Relaxed structures from a DFT study of F on O's site in amorphous In-Ga oxide (In:Ga = 1:1)

They can include metastable forms and reference structures, such as a clean host or a free molecule. Learned potentials proposed many of the starting structures, and made any amorphous part.

A periodic cell (FGa36In36O107, charge +1), relaxed in r2SCAN:
180
Lattice="13.2311 0 0 0 13.2311 0 0 0 13.2311" pbc="T T T"
In 3.014 0.659 0.006
Ga 0.871 3.399 0.049
O 8.41 9.648 0.02
O 9.231 5.127 0.244
In 11.259 1.084 0.268
O 6.87 6.833 0.284
O 6.82 3.962 0.361
In 4.794 10.456 0.376
In 11.022 4.244 0.865
O 12.54 5.566 0.937
O 4.286 8.476 0.86
O 12.747 2.593 1.027
O 1.872 4.533 1.051
O 9.255 11.94 1.075
Ga 7.752 5.407 1.213
Ga 0.211 9.174 1.204
O 4.635 5.645 1.271
O 1.797 7.557 1.323
O 6.249 11.375 1.428
O 12.373 13.067 1.409
In 6.056 2.319 1.481
O 11.807 10.136 1.631
O 2.044 0.685 1.849
O 9.863 1.494 1.86
In 7.985 10.37 1.958
Ga 3.419 4.529 2.053
In 5.588 7.325 2.097
O 1.556 9.992 2.181
O 7.159 0.812 2.286
O 4.187 2.882 2.287
Ga 2.967 8.786 2.327
In 0.755 5.994 2.397
O 4.306 0.051 2.545
Ga 8.989 13.156 2.47
Ga 11.972 11.69 2.64
In 0.171 1.153 2.731
O 3.993 10.37 2.728
In 2.446 11.878 2.654
O 7.231 6.078 2.824
O 12.868 7.986 2.759
Ga 11.058 8.764 2.791
Ga 6.026 12.636 2.788
O 10.333 4.118 2.858
O 9.329 9.3 2.987
F 6.979 3.529 3.143
O 6.648 8.836 3.227
Ga 3.341 1.524 3.251
O 10.286 6.998 3.337
Ga 10.382 2.375 3.386
O 2.496 5.249 3.481
O 7.852 11.966 3.514
O 0.371 12.209 3.527
O 4.009 7.778 3.633
O 10.525 12.468 3.554
O 1.678 2.182 3.938
O 12.792 5.371 4.017
Ga 10.973 5.462 3.986
In 8.424 7.753 4.046
O 11.963 1.811 4.157
O 11.761 9.905 4.232
Ga 6.657 4.99 4.319
In 5.154 9.818 4.389
Ga 13.224 8.661 4.472
O 5.52 12.001 4.63
O 9.324 1.6 4.719
Ga 3.382 6.311 4.709
O 4.864 5.002 4.75
O 2.616 12.398 4.765
O 1.503 7.178 4.934
O 4.275 1.546 4.965
O 1.208 9.819 5.162
In 10.973 0.219 5.344
O 7.619 6.266 5.31
Ga 1 11.642 5.344
Ga 4.173 12.982 5.509
Ga 1.413 2.739 5.632
In 7.471 12.006 5.563
O 10.526 4.801 5.675
Ga 0.138 6.032 5.651
O 6.999 3.657 5.793
O 12.265 7.689 5.791
Ga 8.082 2.15 5.917
O 9.261 8.618 5.852
In 4.734 3.316 6.035
In 10.725 10.132 5.959
O 12.6 12.283 6.043
O 3.953 9.722 6.099
O 0.164 3.991 6.244
O 6.777 10.084 6.206
O 7.111 0.703 6.387
O 9.485 11.903 6.396
O 3.545 6.8 6.547
In 2.275 8.541 6.451
In 8.662 5.052 6.572
O 2.725 3.533 6.703
O 1.381 1.343 6.929
In 11.465 3.297 6.882
Ga 8.008 8.908 7.112
O 11.632 1.248 7.151
O 9.257 2.978 7.229
O 1.494 11.55 7.344
O 4.464 12.783 7.315
Ga 13.227 0.204 7.387
O 0.358 6.368 7.471
O 11.931 9.883 7.644
Ga 12.547 7.96 7.66
In 5.204 9.439 7.652
O 4.661 2.443 8.016
O 6.659 8.022 7.96
Ga 2.769 2.059 8.142
O 1.032 8.867 8.122
In 6.015 0.728 8.238
In 0.867 4.557 8.287
Ga 3.857 6.322 8.313
Ga 8.983 11.736 8.253
O 8.654 5.867 8.372
O 8.879 9.857 8.414
O 5.438 5.342 8.519
Ga 0.233 10.753 8.583
O 7.268 12.216 8.579
In 3.083 11.99 8.684
O 12.067 4.082 8.752
O 7.047 2.534 8.941
O 11.252 7.638 8.944
Ga 8.863 2.669 9.021
O 3.829 8.116 8.979
O 13.06 12.601 9.028
O 2.572 5.387 9.187
O 10.434 11.72 9.29
O 2.614 0.647 9.392
O 1.663 2.923 9.449
Ga 5.734 3.756 9.422
O 4.817 10.56 9.369
In 7.01 6.577 9.462
In 10.665 9.592 9.545
O 9.468 1.052 9.65
In 10.111 6.142 9.812
In 11.4 0.117 10.05
In 1.728 8.65 10.091
O 1.96 10.85 10.059
O 9.599 3.881 10.165
O 12.827 9.701 10.176
O 5.502 0.249 10.297
In 6.38 11.591 10.432
Ga 1.306 1.299 10.649
O 8.651 7.498 10.577
Ga 4.708 8.955 10.6
O 12.665 1.619 10.775
O 4.721 3.135 10.832
In 11.789 3.561 10.791
O 6.903 4.796 10.828
In 2.635 4.151 10.946
O 5.814 7.488 10.98
Ga 8.736 0.506 11.288
O 11.254 5.548 11.377
O 1.313 7.11 11.362
Ga 5.673 1.644 11.475
O 8.097 12.035 11.482
O 3.197 9.041 11.632
O 10.611 10.232 11.638
O 0.444 4.353 11.721
O 7.563 1.829 11.805
O 5.883 10.017 11.771
O 3.68 5.624 11.898
Ga 1.882 11.351 11.893
O 1.509 13.151 11.877
In 8.501 3.761 11.995
Ga 12.342 9.781 11.994
O 10.392 13.177 11.987
In 7.499 8.293 12.091
O 2.114 2.395 12.21
In 12.866 6.395 12.28
In 5.604 5.397 12.431
O 10.551 2.881 12.533
Ga 9.356 11.18 12.627
In 2.893 7.283 12.806
O 0.598 10.447 12.818
O 4.985 1.333 13.126
O 12.436 8.278 13.065
O 3.27 11.724 13.13

A periodic cell (FGa36In36O107, charge +1), relaxed in HSE06:
180
Lattice="13.2311 0 0 0 13.2311 0 0 0 13.2311" pbc="T T T"
In 3.008 0.662 0.001
Ga 0.873 3.411 0.046
O 8.368 9.641 0
In 11.258 1.111 0.272
O 9.207 5.103 0.263
O 6.846 6.815 0.278
O 6.8 3.945 0.363
In 4.784 10.456 0.357
In 11.021 4.269 0.869
O 12.544 5.574 0.926
O 4.288 8.483 0.861
O 12.758 2.594 1.019
O 1.861 4.516 1.086
O 9.232 11.918 1.059
Ga 7.718 5.391 1.214
Ga 0.197 9.19 1.21
O 4.648 5.626 1.294
O 1.811 7.537 1.326
O 12.37 13.088 1.399
In 6.04 2.307 1.481
O 6.226 11.333 1.454
O 11.81 10.14 1.658
O 2.055 0.668 1.844
O 9.85 1.48 1.853
In 7.977 10.361 1.948
Ga 3.416 4.527 2.067
In 5.573 7.32 2.104
O 1.573 9.995 2.134
O 7.14 0.796 2.266
O 4.186 2.876 2.296
Ga 2.966 8.78 2.32
In 0.757 5.994 2.398
Ga 8.984 13.139 2.449
O 4.301 0.036 2.564
Ga 11.979 11.713 2.618
In 0.188 1.157 2.709
In 2.444 11.869 2.672
O 7.215 6.075 2.822
O 12.874 7.997 2.766
Ga 11.055 8.76 2.809
O 3.973 10.362 2.752
Ga 6.019 12.622 2.785
O 10.368 4.106 2.859
O 9.303 9.229 2.907
F 6.984 3.531 3.134
Ga 3.346 1.515 3.257
O 6.633 8.816 3.251
Ga 10.384 2.36 3.372
O 10.298 6.988 3.377
O 2.498 5.255 3.491
O 7.854 11.962 3.506
O 0.377 12.2 3.515
O 10.526 12.465 3.537
O 3.999 7.765 3.623
O 1.684 2.157 3.947
Ga 10.982 5.448 4.003
O 12.801 5.386 4.026
In 8.422 7.731 4.036
O 11.969 1.782 4.11
Ga 6.66 4.976 4.323
O 11.724 9.871 4.263
In 5.149 9.816 4.382
Ga 13.203 8.653 4.492
O 5.528 11.993 4.631
O 9.346 1.608 4.729
Ga 3.386 6.311 4.717
O 4.873 4.994 4.772
O 2.619 12.386 4.773
O 4.283 1.535 4.966
O 1.499 7.18 4.957
O 1.196 9.815 5.157
In 10.994 0.215 5.31
O 7.651 6.231 5.294
Ga 1.003 11.637 5.347
In 7.48 12.007 5.549
Ga 4.179 12.973 5.509
Ga 1.419 2.729 5.636
O 10.53 4.787 5.688
Ga 0.144 6.033 5.665
O 7.007 3.638 5.791
O 12.268 7.68 5.816
O 9.222 8.634 5.829
Ga 8.101 2.143 5.929
In 4.741 3.298 6.029
In 10.701 10.109 5.983
O 12.625 12.309 6.034
O 3.971 9.68 6.089
O 0.175 3.982 6.25
O 6.773 10.117 6.235
O 7.138 0.689 6.398
In 2.271 8.549 6.447
O 9.487 11.892 6.389
In 8.669 5.045 6.583
O 3.529 6.796 6.554
O 2.741 3.509 6.696
O 1.379 1.345 6.938
In 11.471 3.308 6.895
O 11.626 1.266 7.099
Ga 7.998 8.932 7.111
O 9.257 2.986 7.245
O 1.512 11.509 7.349
O 4.461 12.791 7.318
Ga 13.205 0.236 7.379
O 0.323 6.339 7.49
O 11.937 9.887 7.638
Ga 12.549 7.95 7.679
In 5.202 9.437 7.652
O 4.674 2.437 8.006
O 6.666 8.037 7.964
Ga 2.782 2.06 8.139
O 1.033 8.844 8.123
In 6.023 0.727 8.237
Ga 8.987 11.744 8.245
In 0.869 4.547 8.294
Ga 3.849 6.329 8.317
O 8.648 5.855 8.382
O 8.916 9.864 8.389
O 5.429 5.353 8.546
Ga 0.231 10.761 8.567
O 7.285 12.232 8.606
In 3.074 11.999 8.679
O 12.088 4.044 8.759
O 7.049 2.537 8.951
Ga 8.864 2.68 9.035
O 11.236 7.663 8.954
O 3.829 8.124 8.974
O 13.042 12.607 8.999
O 2.566 5.39 9.191
O 10.429 11.742 9.295
O 2.609 0.649 9.383
O 1.69 2.932 9.45
Ga 5.743 3.761 9.429
O 4.829 10.565 9.354
In 7.001 6.581 9.459
In 10.687 9.627 9.534
O 9.487 1.072 9.66
In 10.093 6.172 9.824
In 11.408 0.125 10.063
In 1.733 8.67 10.087
O 1.974 10.86 10.064
O 9.596 3.891 10.182
O 12.83 9.726 10.166
O 5.516 0.26 10.297
In 6.379 11.607 10.436
Ga 1.314 1.321 10.646
O 8.623 7.475 10.592
Ga 4.71 8.975 10.588
O 12.673 1.635 10.747
O 4.726 3.139 10.831
In 11.792 3.576 10.797
O 6.89 4.804 10.847
In 2.639 4.161 10.945
O 5.816 7.515 10.963
Ga 8.748 0.513 11.286
O 11.276 5.572 11.345
O 1.301 7.144 11.364
Ga 5.679 1.651 11.476
O 8.102 12.047 11.479
O 3.203 9.033 11.619
O 10.608 10.233 11.633
O 0.449 4.366 11.724
O 7.572 1.835 11.802
O 5.866 10.045 11.762
O 3.666 5.619 11.935
Ga 1.875 11.373 11.889
O 1.523 13.174 11.869
In 8.496 3.766 11.998
Ga 12.345 9.793 11.985
O 10.407 13.215 11.988
In 7.479 8.268 12.095
O 2.116 2.411 12.209
In 12.868 6.409 12.277
In 5.587 5.375 12.445
O 10.572 2.913 12.544
Ga 9.328 11.153 12.614
In 2.881 7.302 12.796
O 0.582 10.481 12.805
O 4.973 1.341 13.119
O 12.453 8.296 13.059
O 3.285 11.734 13.097

A periodic cell (FGa36In36O107, charge -1), relaxed in r2SCAN:
180
Lattice="13.2311 0 0 0 13.2311 0 0 0 13.2311" pbc="T T T"
In 3.017 0.68 0.049
Ga 0.95 3.436 0.002
O 3.106 11.714 0.129
O 6.818 6.907 0.219
In 11.317 1.104 0.29
O 6.743 3.733 0.49
O 9.137 4.98 0.461
In 4.784 10.56 0.461
In 11.085 4.272 0.875
O 1.892 4.705 0.899
O 12.569 5.613 0.909
O 4.333 8.536 0.889
O 12.891 2.565 0.98
O 9.324 11.863 1.101
O 4.552 5.749 1.237
Ga 0.249 9.14 1.17
O 1.821 7.591 1.263
In 5.85 2.06 1.524
O 6.287 11.421 1.5
O 12.413 13.101 1.472
O 11.854 10.121 1.616
O 9.903 1.435 1.841
Ga 7.928 4.474 1.816
O 2.087 0.574 1.931
O 3.898 2.838 1.931
Ga 3.382 4.568 1.987
In 5.742 7.324 2.003
In 7.99 10.332 1.953
Ga 3.027 8.773 2.31
O 1.539 9.903 2.256
O 4.6 0.376 2.417
O 7.322 0.842 2.387
In 0.777 6.035 2.367
O 9.314 8.936 2.519
Ga 9.086 13.098 2.485
Ga 11.998 11.662 2.643
In 2.321 11.801 2.622
O 12.884 7.957 2.742
Ga 11.085 8.677 2.731
O 3.981 10.443 2.739
In 0.188 1.248 2.754
O 7.152 5.875 2.828
O 10.813 3.878 2.897
Ga 6.144 12.669 2.854
Ga 9.276 2.773 2.976
Ga 3.318 1.571 3.199
O 6.701 8.838 3.218
F 6.127 3.441 3.298
O 2.541 5.342 3.415
O 10.375 6.877 3.436
O 4.072 7.825 3.633
O 7.945 11.892 3.556
O 0.352 12.149 3.561
O 10.589 12.486 3.597
O 1.745 2.368 3.831
Ga 11.085 5.315 4.014
O 12.911 5.373 4.028
In 8.496 7.677 3.971
O 11.692 9.843 4.178
Ga 6.527 5.036 4.409
In 5.175 9.822 4.371
Ga 13.195 8.657 4.461
O 9.359 1.784 4.623
O 12.583 1.763 4.622
O 5.528 12.057 4.594
Ga 3.364 6.402 4.713
O 2.597 12.387 4.721
O 4.223 1.541 4.897
O 4.768 5.082 4.949
O 1.547 7.214 4.939
In 11.052 0.471 5.229
O 1.127 9.825 5.216
O 7.548 6.394 5.324
Ga 0.962 11.656 5.363
Ga 0.974 2.568 5.495
Ga 4.141 12.99 5.473
O 9.275 8.855 5.646
In 7.472 12.065 5.592
O 7.111 3.759 5.73
O 10.506 4.824 5.713
Ga 0.186 6.037 5.666
O 12.302 7.652 5.789
Ga 8.112 2.211 5.888
In 10.804 10.379 5.936
In 4.424 3.321 5.978
O 12.459 12.207 6.036
O 3.946 9.756 6.081
O 6.723 10.159 6.15
O 7.097 0.788 6.337
O 0.014 4.023 6.275
O 9.458 12.002 6.431
In 8.627 5.123 6.525
In 2.265 8.586 6.48
O 3.555 6.881 6.59
O 2.435 3.457 6.655
O 1.248 1.241 6.872
Ga 8.026 9.002 6.93
In 11.39 3.321 6.971
O 11.541 1.239 7.247
O 9.238 2.981 7.256
O 1.436 11.531 7.34
O 4.437 12.771 7.264
Ga 13.101 0.14 7.391
O 0.463 6.397 7.477
Ga 12.565 7.957 7.64
In 5.207 9.409 7.631
O 11.894 9.855 7.649
O 6.718 8.016 7.744
O 4.511 2.377 7.846
Ga 2.639 2.009 8.035
In 5.945 0.829 8.151
In 0.922 4.529 8.213
O 1.024 8.889 8.165
O 8.845 9.858 8.339
Ga 8.972 11.752 8.264
O 8.664 5.785 8.399
Ga 3.902 6.393 8.35
O 7.259 12.294 8.528
O 5.521 5.493 8.633
Ga 0.173 10.703 8.6
In 3.059 11.966 8.649
O 12.04 4.204 8.805
O 6.993 2.657 8.922
O 11.287 7.582 8.907
Ga 8.82 2.675 9.035
O 3.837 8.177 9.001
O 12.996 12.533 9.029
O 2.638 5.356 9.135
O 2.54 0.618 9.325
O 4.807 10.635 9.264
O 1.665 2.923 9.444
In 7.131 6.791 9.393
O 10.375 11.659 9.369
O 9.452 1.049 9.631
Ga 5.937 4.007 9.623
In 10.563 9.483 9.564
In 10.233 6.013 9.739
In 11.369 0.095 10.041
In 1.756 8.641 10.127
O 1.974 10.85 10.114
O 5.478 0.354 10.183
O 9.612 3.839 10.2
O 12.778 9.673 10.194
In 6.354 11.716 10.381
O 8.909 7.568 10.503
Ga 1.334 1.321 10.632
Ga 4.72 9.167 10.633
O 12.679 1.589 10.736
O 4.801 3.207 10.824
In 11.836 3.539 10.813
O 6.11 7.966 10.766
In 2.732 4.192 10.902
O 7.013 4.948 10.95
Ga 8.76 0.559 11.295
Ga 5.702 1.683 11.41
O 1.397 7.039 11.353
O 11.235 5.522 11.452
O 8.076 12.117 11.474
O 7.59 1.901 11.734
O 0.477 4.344 11.668
O 3.206 8.994 11.654
O 10.546 10.178 11.675
O 3.907 5.676 11.77
O 5.57 10.435 11.778
Ga 1.871 11.37 11.942
O 1.557 13.183 11.878
Ga 12.301 9.79 12.002
O 10.406 13.209 12.005
In 8.558 3.802 12.068
In 7.752 8.132 12.121
O 2.194 2.425 12.182
In 12.917 6.385 12.239
O 10.628 2.887 12.554
Ga 9.298 11.203 12.601
In 5.714 5.297 12.675
In 3.016 7.212 12.822
O 0.555 10.475 12.831
O 5.014 1.166 12.996
O 12.457 8.264 13.032
O 8.179 9.787 13.135

A periodic cell (FGa36In36O107, charge -1), relaxed in HSE06:
180
Lattice="13.2311 0 0 0 13.2311 0 0 0 13.2311" pbc="T T T"
In 3.017 0.664 0.032
O 3.14 11.714 0.061
O 6.775 6.906 0.238
In 11.329 1.144 0.301
O 9.101 4.987 0.442
In 4.774 10.543 0.443
O 6.722 3.724 0.497
In 11.05 4.335 0.86
O 1.866 4.675 0.95
O 12.565 5.625 0.891
O 4.329 8.531 0.889
O 12.921 2.546 0.972
O 9.304 11.847 1.084
Ga 0.222 9.15 1.174
O 4.553 5.727 1.276
O 1.827 7.564 1.264
In 5.849 2.052 1.524
O 6.267 11.363 1.518
O 12.416 13.121 1.471
O 11.844 10.124 1.643
O 9.908 1.431 1.838
Ga 7.907 4.468 1.815
O 2.12 0.535 1.924
In 7.99 10.323 1.947
O 3.913 2.84 1.955
Ga 3.369 4.56 2.01
In 5.722 7.306 2.029
O 1.554 9.903 2.195
O 7.325 0.815 2.335
Ga 3.019 8.757 2.298
O 4.63 0.381 2.417
In 0.769 6.029 2.365
Ga 9.082 13.093 2.455
O 9.306 8.971 2.589
Ga 12.008 11.685 2.626
In 0.232 1.258 2.712
O 12.883 7.97 2.749
O 3.96 10.43 2.747
In 2.311 11.779 2.655
O 7.131 5.854 2.838
Ga 11.078 8.69 2.769
Ga 6.155 12.652 2.837
O 10.796 3.914 2.87
Ga 9.281 2.775 2.964
Ga 3.342 1.554 3.195
O 6.684 8.816 3.237
F 6.148 3.4 3.329
O 2.528 5.338 3.436
O 10.357 6.895 3.448
O 7.944 11.896 3.543
O 4.053 7.811 3.627
O 0.359 12.126 3.556
O 10.588 12.485 3.579
O 1.773 2.343 3.829
Ga 11.072 5.33 4.012
O 12.893 5.404 4.025
In 8.489 7.694 4.01
O 11.691 9.825 4.214
Ga 6.535 5.016 4.423
In 5.166 9.817 4.356
Ga 13.19 8.641 4.482
O 9.376 1.798 4.617
O 12.613 1.757 4.558
O 5.534 12.042 4.584
Ga 3.359 6.393 4.721
O 2.6 12.366 4.735
O 4.224 1.516 4.899
O 4.772 5.058 4.965
O 1.535 7.207 4.966
In 11.088 0.494 5.16
O 1.139 9.815 5.199
O 7.556 6.386 5.323
Ga 0.961 11.642 5.372
Ga 0.968 2.552 5.476
Ga 4.149 12.969 5.475
In 7.48 12.066 5.571
O 7.167 3.765 5.729
O 10.503 4.827 5.711
Ga 0.174 6.03 5.676
O 9.267 8.848 5.689
O 12.301 7.647 5.812
Ga 8.143 2.211 5.901
In 10.79 10.369 5.944
In 4.388 3.298 5.957
O 12.474 12.221 6.022
O 3.968 9.712 6.068
O 6.734 10.186 6.182
O 7.134 0.779 6.349
O 0.016 4.011 6.251
O 9.436 11.957 6.434
In 8.637 5.135 6.533
In 2.267 8.587 6.475
O 3.534 6.864 6.592
O 2.425 3.44 6.659
O 1.233 1.236 6.865
In 11.391 3.341 6.97
Ga 8.027 9.034 6.971
O 11.523 1.262 7.155
O 9.25 2.993 7.275
O 1.465 11.482 7.343
O 4.45 12.749 7.264
Ga 13.058 0.172 7.37
O 0.408 6.357 7.496
In 5.212 9.433 7.63
O 11.905 9.867 7.639
Ga 12.557 7.94 7.66
O 4.507 2.341 7.803
O 6.715 8.049 7.771
Ga 2.638 1.992 8.026
In 5.952 0.826 8.148
In 0.933 4.505 8.2
O 1.021 8.858 8.156
Ga 3.893 6.395 8.35
Ga 8.963 11.763 8.266
O 8.658 5.806 8.398
O 8.85 9.871 8.387
Ga 0.189 10.715 8.582
In 3.06 11.969 8.645
O 7.269 12.32 8.57
O 5.51 5.499 8.66
O 12.086 4.129 8.797
O 6.996 2.663 8.93
O 11.255 7.619 8.925
Ga 8.825 2.693 9.049
O 3.828 8.185 8.985
O 12.982 12.55 8.993
O 2.631 5.359 9.137
O 2.532 0.609 9.311
O 4.819 10.638 9.269
O 1.692 2.919 9.439
In 7.107 6.794 9.394
O 10.383 11.708 9.35
In 10.62 9.562 9.53
Ga 5.945 4.011 9.638
O 9.483 1.086 9.658
In 10.183 6.068 9.776
In 11.387 0.108 10.069
In 1.789 8.649 10.1
O 1.984 10.849 10.104
O 5.486 0.36 10.184
O 9.603 3.871 10.211
O 12.785 9.709 10.174
In 6.359 11.736 10.398
Ga 1.34 1.333 10.627
O 8.823 7.497 10.556
Ga 4.731 9.181 10.625
O 12.69 1.609 10.721
O 4.787 3.193 10.798
In 11.844 3.562 10.809
O 6.075 7.945 10.772
In 2.742 4.182 10.891
O 6.981 4.93 10.984
Ga 8.779 0.566 11.304
Ga 5.7 1.689 11.409
O 11.275 5.55 11.41
O 1.39 7.088 11.352
O 8.096 12.123 11.477
O 3.221 8.996 11.638
O 7.593 1.9 11.735
O 0.491 4.358 11.669
O 10.561 10.201 11.65
O 3.871 5.644 11.832
O 5.605 10.427 11.777
Ga 1.863 11.378 11.927
O 1.564 13.191 11.864
O 10.431 0.025 12.014
Ga 12.312 9.798 11.983
In 8.539 3.805 12.061
In 7.687 8.119 12.137
O 2.195 2.426 12.178
In 12.933 6.398 12.233
O 10.653 2.933 12.564
Ga 9.288 11.172 12.595
In 5.691 5.29 12.71
In 3.003 7.235 12.807
O 0.539 10.505 12.818
O 4.998 1.186 12.992
O 12.469 8.28 13.018
O 8.207 9.744 13.144
Ga 0.954 3.438 13.224

A periodic cell (Ga36In36O108), relaxed in r2SCAN:
180
Lattice="13.2311 0 0 0 13.2311 0 0 0 13.2311" pbc="T T T"
Ga 0.923 3.381 0.028
O 8.379 9.648 0.019
In 11.241 1.106 0.345
O 6.739 3.928 0.295
O 6.936 6.753 0.292
O 9.202 4.985 0.384
In 4.842 10.498 0.385
O 4.319 8.519 0.842
In 11.09 4.231 0.9
O 12.588 5.573 0.947
O 12.808 2.592 1.028
O 1.925 4.521 1.02
O 9.31 11.886 1.117
O 4.589 5.729 1.193
Ga 0.254 9.178 1.207
O 1.833 7.57 1.316
Ga 7.707 5.185 1.387
O 6.298 11.44 1.423
In 6.119 2.286 1.457
O 12.345 13.138 1.534
O 11.863 10.148 1.648
O 2.058 0.637 1.803
O 9.717 1.484 1.85
Ga 3.474 4.537 2.018
In 5.637 7.368 2.043
In 7.977 10.338 1.976
O 1.599 10.006 2.171
O 4.312 2.927 2.301
Ga 3.011 8.806 2.31
O 7.17 0.853 2.445
In 0.805 5.998 2.404
O 4.332 0.05 2.539
Ga 9.081 13.071 2.526
O 4.031 10.397 2.726
Ga 12.039 11.672 2.698
In 2.465 11.895 2.692
In 0.246 1.24 2.753
O 7.162 6.176 2.844
O 12.913 7.984 2.762
Ga 11.104 8.727 2.793
Ga 6.05 12.639 2.829
O 7.584 3.688 2.9
O 10.476 4.02 2.887
O 9.363 9.203 2.869
Ga 9.187 2.728 3.1
Ga 3.448 1.553 3.242
O 6.687 8.895 3.226
O 2.567 5.284 3.434
O 10.351 6.95 3.396
O 7.913 11.932 3.539
O 4.06 7.806 3.62
O 0.416 12.189 3.57
O 10.597 12.505 3.624
O 1.852 2.279 3.841
O 12.852 5.347 4.015
Ga 11.026 5.387 4.018
In 8.486 7.746 4.062
O 11.779 9.89 4.228
Ga 6.771 4.919 4.264
In 5.167 9.801 4.402
Ga 0.008 8.642 4.49
O 12.627 1.832 4.608
O 5.557 11.982 4.632
O 9.344 1.748 4.685
O 4.947 4.965 4.687
Ga 3.461 6.31 4.673
O 2.64 12.378 4.803
O 4.41 1.506 4.928
O 1.552 7.161 4.922
In 11.139 0.484 5.22
O 1.215 9.803 5.191
O 7.699 6.224 5.288
Ga 0.998 11.632 5.379
Ga 1.104 2.555 5.503
Ga 4.208 12.973 5.504
In 7.503 11.977 5.589
O 7.03 3.609 5.75
O 10.549 4.793 5.717
Ga 0.196 6.004 5.658
O 12.308 7.638 5.789
O 9.313 8.759 5.811
Ga 8.103 2.109 5.983
In 4.658 3.313 5.984
In 10.811 10.339 5.96
O 12.503 12.214 6.042
O 3.973 9.692 6.12
O 6.779 10.076 6.228
O 0.15 4.026 6.281
O 7.132 0.666 6.419
O 3.609 6.764 6.518
In 2.299 8.497 6.454
O 9.451 11.922 6.466
O 2.631 3.37 6.596
In 8.67 5.009 6.582
O 1.282 1.26 6.905
In 11.475 3.302 6.924
Ga 8.067 8.931 7.099
O 11.571 1.236 7.223
O 9.263 2.951 7.273
O 1.461 11.548 7.341
O 4.478 12.769 7.31
Ga 13.143 0.138 7.405
O 0.457 6.395 7.48
Ga 12.569 7.948 7.645
In 5.244 9.392 7.665
O 11.943 9.858 7.661
O 6.726 7.981 7.916
Ga 2.714 2.041 8.037
O 4.659 2.464 7.988
O 1.062 8.867 8.128
In 5.998 0.723 8.25
In 0.891 4.545 8.264
Ga 3.913 6.3 8.292
Ga 8.977 11.725 8.301
O 8.709 5.824 8.38
O 5.498 5.338 8.499
O 8.849 9.839 8.486
Ga 0.246 10.712 8.614
O 7.267 12.222 8.629
In 3.084 11.965 8.652
O 12.062 4.149 8.787
O 11.293 7.606 8.944
O 7.057 2.504 8.955
O 3.873 8.081 8.967
Ga 8.873 2.634 9.062
O 2.636 5.326 9.133
O 13.043 12.549 9.055
O 2.616 0.636 9.321
O 10.431 11.685 9.342
O 1.663 2.903 9.419
Ga 5.731 3.733 9.377
O 4.832 10.538 9.364
In 7.074 6.568 9.45
In 10.665 9.55 9.557
O 9.475 1.021 9.696
In 10.185 6.082 9.797
O 1.969 10.816 10.031
In 11.403 0.084 10.094
In 1.758 8.597 10.086
O 9.628 3.843 10.195
O 12.836 9.656 10.195
O 5.498 0.249 10.315
In 6.384 11.593 10.46
Ga 1.324 1.283 10.595
O 8.733 7.46 10.583
Ga 4.745 8.952 10.614
O 12.684 1.606 10.73
O 4.747 3.126 10.814
In 11.821 3.541 10.815
O 6.944 4.792 10.803
In 2.678 4.122 10.91
O 5.886 7.502 10.966
Ga 8.755 0.499 11.341
O 11.249 5.524 11.44
O 1.341 7.064 11.365
Ga 5.697 1.651 11.481
O 8.101 12.038 11.537
O 3.213 8.984 11.611
O 0.47 4.335 11.712
O 10.62 10.203 11.665
O 7.586 1.83 11.839
O 3.731 5.631 11.806
O 5.885 10.027 11.782
O 1.521 13.136 11.825
Ga 1.9 11.336 11.857
In 8.515 3.78 12.014
Ga 12.361 9.77 12.006
O 10.415 13.175 12.046
In 7.58 8.206 12.122
O 2.149 2.375 12.175
In 12.889 6.384 12.284
In 5.647 5.421 12.399
O 10.6 2.869 12.561
Ga 9.366 11.155 12.649
In 2.942 7.231 12.819
O 0.618 10.459 12.812
O 3.321 11.72 13.039
O 5.008 1.305 13.128
O 12.473 8.272 13.08
In 3.026 0.631 13.201
